Relaxed structures from a DFT study of B substituting for Si at the metastable form of the coincidence interface of C54 TiSi2(001) with N-terminated wurtzite AlN(000-1)

They can include metastable forms and reference structures, such as a clean host or a free molecule. Learned potentials proposed many of the starting structures, and made any amorphous part.

A slab (Al36BN36Si53Ti27, net moment 5 μB), relaxed in r2SCAN with the first 30 atoms held:
153
Lattice="9.5153 0 0 4.7153 8.2648 0 0 0 36.88" pbc="T T F"
N 11.171 5.067 13.536
N 3.264 2.288 13.556
N 4.846 5.055 13.551
N 8.016 5.071 13.63
N 9.573 7.799 13.648
N 6.41 7.801 13.685
N 6.425 2.31 13.767
N 9.617 2.317 13.761
N 12.746 7.788 13.779
Al 3.284 0.491 14.213
Al 4.761 3.267 14.203
Al 11.278 3.281 14.186
Al 6.401 5.943 14.205
Al 12.765 5.861 14.19
Al 9.617 5.959 14.163
Al 6.406 0.45 14.312
Al 9.639 0.461 14.348
Al 8.016 3.275 14.295
Si 3.304 4.128 16.388
Si 3.281 1.24 16.669
Si 5.774 5.519 16.674
Si 10.285 5.495 16.679
Si 0.882 0.023 16.814
Si 5.889 0.046 16.786
Ti 5.778 2.685 16.751
Ti 10.445 2.698 16.806
Si 8.1 3.957 16.783
Ti 8.064 6.863 16.813
Ti 12.829 6.898 16.798
Si 8.169 1.311 16.921
N 3.279 0.467 6.53
N 8.025 3.222 6.502
N 12.767 5.977 6.547
N 6.453 0.467 6.555
N 9.625 0.471 6.557
N 4.848 3.222 6.576
N 11.194 3.221 6.565
N 6.425 5.976 6.559
N 9.597 5.973 6.578
Al 3.226 2.26 6.867
Al 6.495 2.332 6.881
Al 9.591 2.356 6.861
Al 7.977 5.008 6.864
Al 11.238 5.04 6.87
Al 4.819 5.106 6.87
Al 6.461 7.806 6.862
Al 9.531 7.844 6.882
Al 12.757 7.755 6.883
N 3.281 2.316 8.842
N 6.425 2.283 8.829
N 9.605 2.274 8.834
N 4.85 5.032 8.842
N 8.02 5.062 8.836
N 11.156 5.059 8.846
N 6.374 7.819 8.831
N 9.612 7.804 8.831
N 12.752 7.85 8.83
Al 3.273 0.463 9.231
Al 12.765 5.985 9.218
Al 6.458 0.47 9.345
Al 9.616 0.472 9.349
Al 4.858 3.212 9.316
Al 8.025 3.212 9.264
Al 11.183 3.213 9.254
Al 6.425 5.982 9.268
Al 9.59 5.978 9.312
N 3.277 0.451 11.196
N 4.869 3.21 11.234
N 11.181 3.212 11.207
N 6.431 5.987 11.21
N 9.585 5.987 11.224
N 12.77 5.998 11.188
N 6.461 0.472 11.289
N 9.614 0.469 11.295
N 8.021 3.211 11.254
Al 4.843 5.064 11.649
Al 11.184 5.061 11.63
Al 3.263 2.289 11.653
Al 8.006 5.062 11.693
Al 6.417 7.807 11.732
Al 9.57 7.812 11.714
Al 6.439 2.308 11.765
Al 9.615 2.309 11.756
Al 12.756 7.797 11.774
Si 4.47 3.388 18.817
Ti 11.666 4.776 18.783
Ti 4.539 0.64 18.875
Si 2.229 2.04 18.874
Si 6.926 2.027 18.919
Si 9.272 3.378 18.921
Ti 6.907 4.777 18.886
Si 4.563 6.163 18.871
Si 9.327 6.17 18.887
Si 6.843 7.519 18.903
Si 11.614 7.513 18.922
Ti 9.31 0.636 19.019
Ti 2.169 0.649 21.031
Si 4.582 2.056 21.012
Si 2.116 3.398 20.998
Si 6.874 3.387 21.034
Ti 4.53 4.764 21.016
Ti 9.279 4.784 21.035
Si 11.696 6.136 21.019
Si 6.936 6.166 21.031
Si 9.239 7.519 21.039
Ti 6.931 0.637 21.05
Si 9.323 2.054 21.064
Si 4.481 7.479 21.066
Si 0.949 1.319 23.149
Si 10.522 4.102 23.149
Si 5.684 1.321 23.174
Ti 3.344 2.71 23.152
Ti 8.102 2.716 23.153
Si 5.75 4.092 23.165
Si 3.307 5.435 23.175
Si 8.063 5.457 23.162
Ti 5.71 6.832 23.153
Ti 10.47 6.843 23.17
Si 8.116 8.239 23.174
Si 12.864 8.23 23.174
Si 5.703 8.245 25.247
Si 3.328 1.335 25.322
Si 8.051 1.311 25.259
Ti 5.738 2.707 25.347
Ti 10.502 2.694 25.286
Si 3.386 4.086 25.34
Si 8.134 4.105 25.267
Si 5.68 5.431 25.269
Si 10.491 5.447 25.306
Ti 8.06 6.84 25.321
Ti 12.839 6.845 25.322
Si 10.455 8.238 25.341
Ti 9.248 0.616 27.379
Si 9.267 3.277 27.366
Ti 6.962 4.816 27.424
Si 9.363 6.094 27.432
Si 6.686 7.55 27.425
Ti 4.434 0.577 27.524
Si 2.111 1.867 27.522
Si 4.593 3.531 27.516
Ti 11.659 4.774 27.505
Si 4.603 6.096 27.456
Si 11.603 7.642 27.498
Si 6.915 1.994 27.596
B 10.746 3.114 28.931
Si 12.797 6.499 29.347
Si 7.947 6.766 29.274
Ti 3.449 2.654 29.549
Si 6.184 3.473 29.529
Ti 8.953 4.454 29.48
Si 5.725 1.211 29.696
Ti 10.403 6.937 29.652
Si 11.448 4.582 30.211

A slab (Al36N36Si54Ti27, net moment 5 μB), relaxed in r2SCAN with the first 30 atoms held:
153
Lattice="9.5153 0 0 4.7153 8.2648 0 0 0 36.88" pbc="T T F"
N 11.171 5.067 13.536
N 3.264 2.288 13.556
N 4.846 5.055 13.551
N 8.016 5.071 13.63
N 9.573 7.799 13.648
N 6.41 7.801 13.685
N 6.425 2.31 13.767
N 9.617 2.317 13.761
N 12.746 7.788 13.779
Al 3.284 0.491 14.213
Al 4.761 3.267 14.203
Al 11.278 3.281 14.186
Al 6.401 5.943 14.205
Al 12.765 5.861 14.19
Al 9.617 5.959 14.163
Al 6.406 0.45 14.312
Al 9.639 0.461 14.348
Al 8.016 3.275 14.295
Si 3.304 4.128 16.388
Si 3.281 1.24 16.669
Si 5.774 5.519 16.674
Si 10.285 5.495 16.679
Si 0.882 0.023 16.814
Si 5.889 0.046 16.786
Ti 5.778 2.685 16.751
Ti 10.445 2.698 16.806
Si 8.1 3.957 16.783
Ti 8.064 6.863 16.813
Ti 12.829 6.898 16.798
Si 8.169 1.311 16.921
N 3.279 0.467 6.529
N 8.025 3.222 6.501
N 12.767 5.977 6.546
N 6.453 0.467 6.555
N 9.625 0.472 6.556
N 4.849 3.221 6.576
N 11.195 3.221 6.565
N 6.425 5.976 6.559
N 9.597 5.973 6.578
Al 3.225 2.26 6.866
Al 6.496 2.332 6.88
Al 9.592 2.357 6.859
Al 7.979 5.006 6.864
Al 11.238 5.039 6.869
Al 4.817 5.105 6.871
Al 6.461 7.809 6.862
Al 9.531 7.844 6.882
Al 12.756 7.755 6.883
N 3.281 2.315 8.842
N 6.425 2.283 8.828
N 9.604 2.274 8.834
N 4.851 5.032 8.842
N 8.019 5.063 8.835
N 11.156 5.06 8.846
N 6.374 7.818 8.831
N 9.612 7.805 8.831
N 12.752 7.849 8.829
Al 3.274 0.463 9.231
Al 12.764 5.986 9.218
Al 6.458 0.47 9.345
Al 9.615 0.472 9.348
Al 4.858 3.212 9.316
Al 8.025 3.212 9.264
Al 11.183 3.213 9.251
Al 6.425 5.982 9.272
Al 9.59 5.978 9.312
N 3.276 0.451 11.196
N 4.869 3.21 11.234
N 11.181 3.212 11.206
N 6.431 5.987 11.211
N 9.585 5.987 11.224
N 12.77 5.998 11.188
N 6.461 0.472 11.289
N 9.614 0.469 11.295
N 8.021 3.211 11.253
Al 11.184 5.06 11.629
Al 3.262 2.289 11.653
Al 4.843 5.064 11.65
Al 8.007 5.061 11.694
Al 6.417 7.807 11.733
Al 9.57 7.812 11.714
Al 6.439 2.308 11.765
Al 9.615 2.31 11.755
Al 12.756 7.797 11.774
Si 4.47 3.39 18.817
Ti 11.667 4.779 18.783
Ti 4.54 0.642 18.875
Si 2.23 2.044 18.876
Si 6.927 2.029 18.918
Si 9.273 3.381 18.923
Ti 6.907 4.78 18.884
Si 4.563 6.166 18.871
Si 9.328 6.172 18.888
Si 6.844 7.522 18.903
Si 11.614 7.514 18.921
Ti 9.311 0.639 19.019
Ti 6.932 0.639 21.05
Ti 2.166 0.652 21.032
Si 4.579 2.057 21.012
Si 2.115 3.4 21.001
Si 6.874 3.39 21.031
Ti 4.528 4.766 21.015
Ti 9.28 4.786 21.039
Si 11.696 6.141 21.02
Si 6.934 6.169 21.027
Si 9.241 7.52 21.038
Si 9.322 2.058 21.065
Si 4.479 7.481 21.064
Si 0.95 1.334 23.155
Si 5.686 1.323 23.167
Ti 3.348 2.717 23.154
Ti 8.099 2.72 23.153
Si 5.749 4.098 23.159
Si 10.525 4.102 23.162
Si 3.303 5.439 23.176
Si 8.061 5.466 23.158
Ti 5.709 6.84 23.151
Ti 10.472 6.842 23.175
Si 8.115 8.24 23.166
Si 12.869 8.239 23.172
Si 5.707 8.261 25.245
Si 3.345 1.318 25.306
Si 8.052 1.316 25.263
Ti 5.731 2.709 25.333
Ti 10.498 2.702 25.314
Si 8.115 4.12 25.258
Si 5.671 5.437 25.262
Si 10.506 5.448 25.329
Ti 8.07 6.843 25.312
Ti 12.852 6.855 25.313
Si 10.467 8.241 25.334
Si 3.378 4.096 25.355
Si 9.169 3.343 27.348
Ti 9.265 0.657 27.396
Ti 6.946 4.859 27.42
Si 4.598 6.112 27.448
Si 9.37 6.102 27.44
Si 6.702 7.587 27.396
Ti 4.472 0.575 27.518
Si 2.226 1.866 27.48
Si 4.604 3.528 27.5
Si 11.62 7.612 27.492
Si 6.927 2.035 27.571
Ti 11.622 4.697 27.571
Si 7.961 6.864 29.257
Si 10.495 2.625 29.369
Si 12.817 6.503 29.352
Si 6.19 3.513 29.545
Ti 8.85 4.543 29.523
Ti 3.564 2.704 29.578
Si 5.84 1.223 29.663
Ti 10.421 6.963 29.651
Si 11.472 4.654 30.277

A slab (Al36BN36Si53Ti27, net moment 5 μB), relaxed in r2SCAN with the first 30 atoms held:
153
Lattice="9.5153 0 0 4.7153 8.2648 0 0 0 36.88" pbc="T T F"
N 11.171 5.067 13.536
N 3.264 2.288 13.556
N 4.846 5.055 13.551
N 8.016 5.071 13.63
N 9.573 7.799 13.648
N 6.41 7.801 13.685
N 6.425 2.31 13.767
N 9.617 2.317 13.761
N 12.746 7.788 13.779
Al 3.284 0.491 14.213
Al 4.761 3.267 14.203
Al 11.278 3.281 14.186
Al 6.401 5.943 14.205
Al 12.765 5.861 14.19
Al 9.617 5.959 14.163
Al 6.406 0.45 14.312
Al 9.639 0.461 14.348
Al 8.016 3.275 14.295
Si 3.304 4.128 16.388
Si 3.281 1.24 16.669
Si 5.774 5.519 16.674
Si 10.285 5.495 16.679
Si 0.882 0.023 16.814
Si 5.889 0.046 16.786
Ti 5.778 2.685 16.751
Ti 10.445 2.698 16.806
Si 8.1 3.957 16.783
Ti 8.064 6.863 16.813
Ti 12.829 6.898 16.798
Si 8.169 1.311 16.921
N 3.279 0.467 6.529
N 8.025 3.222 6.5
N 12.767 5.977 6.546
N 6.453 0.467 6.555
N 9.625 0.471 6.556
N 4.848 3.222 6.576
N 11.194 3.221 6.565
N 6.425 5.976 6.559
N 9.597 5.973 6.577
Al 3.226 2.26 6.866
Al 6.496 2.332 6.88
Al 9.591 2.356 6.86
Al 7.978 5.007 6.864
Al 11.238 5.04 6.869
Al 4.818 5.106 6.87
Al 6.461 7.808 6.862
Al 9.531 7.844 6.882
Al 12.757 7.755 6.882
N 3.281 2.315 8.842
N 6.425 2.283 8.828
N 9.604 2.274 8.834
N 4.85 5.032 8.842
N 8.02 5.062 8.835
N 11.157 5.059 8.846
N 6.374 7.818 8.831
N 9.612 7.805 8.831
N 12.752 7.849 8.829
Al 3.273 0.463 9.232
Al 12.764 5.985 9.218
Al 6.458 0.47 9.345
Al 9.616 0.472 9.348
Al 4.858 3.212 9.317
Al 8.025 3.212 9.265
Al 11.183 3.213 9.252
Al 6.425 5.982 9.27
Al 9.59 5.978 9.312
N 3.276 0.451 11.196
N 4.869 3.21 11.234
N 11.181 3.212 11.206
N 6.431 5.987 11.211
N 9.585 5.987 11.224
N 12.77 5.998 11.188
N 6.461 0.472 11.289
N 9.614 0.469 11.295
N 8.021 3.211 11.254
Al 11.184 5.06 11.63
Al 3.262 2.289 11.653
Al 4.843 5.064 11.65
Al 8.006 5.062 11.694
Al 6.417 7.807 11.733
Al 9.57 7.812 11.714
Al 6.439 2.308 11.765
Al 9.615 2.31 11.755
Al 12.756 7.797 11.775
Si 4.471 3.389 18.814
Ti 11.667 4.774 18.778
Ti 4.541 0.639 18.869
Si 2.23 2.04 18.874
Si 6.929 2.031 18.921
Si 9.271 3.378 18.928
Ti 6.906 4.779 18.889
Si 4.564 6.167 18.872
Si 9.326 6.17 18.888
Si 6.84 7.52 18.908
Si 11.615 7.512 18.917
Ti 9.31 0.638 19.023
Ti 6.938 0.632 21.042
Ti 2.163 0.654 21.038
Si 4.577 2.06 20.994
Si 2.114 3.394 20.997
Si 6.885 3.381 21.042
Ti 4.537 4.762 21.011
Ti 9.282 4.789 21.043
Si 11.705 6.137 21.002
Si 6.941 6.169 21.046
Si 9.234 7.525 21.028
Si 9.323 2.06 21.081
Si 4.484 7.477 21.078
Si 5.689 1.326 23.12
Ti 3.353 2.718 23.146
Ti 10.469 6.823 23.144
Si 0.944 1.323 23.172
Ti 8.108 2.726 23.196
Si 5.763 4.113 23.154
Si 10.534 4.101 23.157
Si 3.308 5.435 23.153
Si 8.06 5.441 23.187
Ti 5.713 6.834 23.184
Si 8.102 8.236 23.159
Si 12.863 8.241 23.174
Si 10.431 8.252 25.223
Si 3.3 1.338 25.289
Si 8.075 1.338 25.344
Ti 5.737 2.689 25.253
Ti 10.481 2.711 25.302
Si 3.378 4.114 25.324
Si 5.756 5.423 25.317
Si 10.5 5.443 25.314
Ti 12.896 6.832 25.269
Ti 8.098 6.852 25.305
Si 5.698 8.253 25.292
Si 8.146 4.105 25.377
Si 11.636 7.607 27.222
Si 4.722 3.448 27.328
Ti 4.456 0.639 27.412
Si 2.098 1.841 27.439
Si 9.433 3.463 27.443
Si 4.755 6.193 27.446
Si 9.416 6.21 27.43
Si 6.794 7.616 27.441
Ti 9.239 0.647 27.502
Si 6.778 1.865 27.486
Ti 7.003 4.857 27.576
Ti 11.755 4.91 27.612
B 3.431 2.723 28.647
Si 8.023 2.702 29.223
Si 8.117 6.955 29.328
Si 13.122 7.008 29.329
Ti 10.583 7.547 29.406
Ti 4.414 4.56 29.478
Ti 9.378 4.792 29.572
Si 1.988 3.297 29.819
Si 11.72 5.534 30.435

A slab (Al36BN36Si53Ti27, net moment 5 μB), relaxed in r2SCAN with the first 30 atoms held:
153
Lattice="9.5153 0 0 4.7153 8.2648 0 0 0 36.88" pbc="T T F"
N 11.171 5.067 13.536
N 3.264 2.288 13.556
N 4.846 5.055 13.551
N 8.016 5.071 13.63
N 9.573 7.799 13.648
N 6.41 7.801 13.685
N 6.425 2.31 13.767
N 9.617 2.317 13.761
N 12.746 7.788 13.779
Al 3.284 0.491 14.213
Al 4.761 3.267 14.203
Al 11.278 3.281 14.186
Al 6.401 5.943 14.205
Al 12.765 5.861 14.19
Al 9.617 5.959 14.163
Al 6.406 0.45 14.312
Al 9.639 0.461 14.348
Al 8.016 3.275 14.295
Si 3.304 4.128 16.388
Si 3.281 1.24 16.669
Si 5.774 5.519 16.674
Si 10.285 5.495 16.679
Si 0.882 0.023 16.814
Si 5.889 0.046 16.786
Ti 5.778 2.685 16.751
Ti 10.445 2.698 16.806
Si 8.1 3.957 16.783
Ti 8.064 6.863 16.813
Ti 12.829 6.898 16.798
Si 8.169 1.311 16.921
N 3.279 0.468 6.529
N 8.024 3.222 6.5
N 12.767 5.977 6.546
N 6.452 0.467 6.555
N 9.625 0.472 6.556
N 4.848 3.222 6.576
N 11.194 3.221 6.565
N 6.425 5.977 6.559
N 9.596 5.974 6.578
Al 3.226 2.26 6.866
Al 6.496 2.332 6.88
Al 9.591 2.357 6.86
Al 7.978 5.008 6.864
Al 11.238 5.04 6.869
Al 4.818 5.106 6.87
Al 6.461 7.808 6.862
Al 9.53 7.845 6.882
Al 12.756 7.755 6.883
N 3.281 2.316 8.842
N 6.425 2.283 8.828
N 9.604 2.274 8.834
N 4.85 5.032 8.842
N 8.02 5.062 8.835
N 11.156 5.059 8.845
N 6.374 7.819 8.831
N 9.612 7.805 8.83
N 12.752 7.85 8.829
Al 3.273 0.463 9.231
Al 12.764 5.986 9.218
Al 6.457 0.47 9.345
Al 9.615 0.472 9.348
Al 4.858 3.212 9.316
Al 8.025 3.212 9.264
Al 11.183 3.213 9.253
Al 6.425 5.982 9.27
Al 9.59 5.978 9.312
N 3.276 0.451 11.196
N 4.869 3.21 11.234
N 11.181 3.212 11.207
N 6.431 5.987 11.211
N 9.585 5.987 11.224
N 12.77 5.998 11.188
N 6.461 0.472 11.289
N 9.614 0.469 11.295
N 8.02 3.211 11.253
Al 4.843 5.064 11.65
Al 11.184 5.061 11.63
Al 3.262 2.289 11.653
Al 8.006 5.062 11.694
Al 6.417 7.807 11.733
Al 9.57 7.812 11.714
Al 6.439 2.308 11.765
Al 9.615 2.309 11.756
Al 12.756 7.797 11.775
Si 4.47 3.388 18.813
Ti 11.667 4.773 18.778
Ti 4.54 0.64 18.868
Si 2.229 2.039 18.873
Si 6.93 2.03 18.922
Si 9.268 3.376 18.928
Ti 6.905 4.779 18.887
Si 4.566 6.166 18.871
Si 9.326 6.168 18.887
Si 6.84 7.519 18.908
Si 11.614 7.512 18.916
Ti 9.311 0.638 19.024
Ti 6.939 0.63 21.046
Ti 2.159 0.654 21.036
Si 4.572 2.061 20.996
Si 2.118 3.392 20.998
Si 6.879 3.384 21.038
Ti 4.535 4.761 21.011
Ti 9.281 4.788 21.044
Si 11.708 6.131 21.003
Si 6.934 6.17 21.043
Si 9.23 7.529 21.021
Si 9.326 2.055 21.083
Si 4.486 7.473 21.081
Si 5.69 1.333 23.119
Si 10.524 4.073 23.15
Ti 10.465 6.821 23.124
Si 8.104 8.241 23.147
Si 0.939 1.309 23.184
Ti 3.351 2.72 23.158
Ti 8.101 2.722 23.185
Si 5.759 4.121 23.156
Si 3.308 5.44 23.161
Si 8.057 5.442 23.177
Ti 5.714 6.837 23.197
Si 12.868 8.228 23.181
Si 10.454 8.241 25.195
Si 3.302 1.324 25.284
Si 8.078 1.337 25.33
Ti 5.719 2.702 25.256
Ti 10.492 2.696 25.319
Si 3.378 4.104 25.342
Si 5.72 5.425 25.333
Si 10.507 5.426 25.26
Ti 12.872 6.835 25.308
Ti 8.075 6.857 25.277
Si 5.717 8.248 25.333
Si 8.126 4.107 25.356
Si 9.431 6.135 27.312
Si 11.576 7.68 27.289
Ti 4.461 0.533 27.354
Si 6.79 1.922 27.403
Si 4.599 3.392 27.397
Si 9.405 3.444 27.417
Ti 9.249 0.667 27.507
Si 4.722 6.213 27.483
Si 6.805 7.562 27.541
Si 2.165 1.822 27.554
Ti 6.977 4.839 27.559
Ti 11.726 4.941 27.557
B 8.179 6.686 28.817
Si 7.996 2.701 29.2
Si 12.865 7.052 29.299
Si 4.137 2.036 29.351
Ti 10.239 7.432 29.422
Ti 4.398 4.638 29.505
Ti 9.271 4.841 29.502
Si 1.966 3.242 29.563
Si 11.619 5.432 30.423
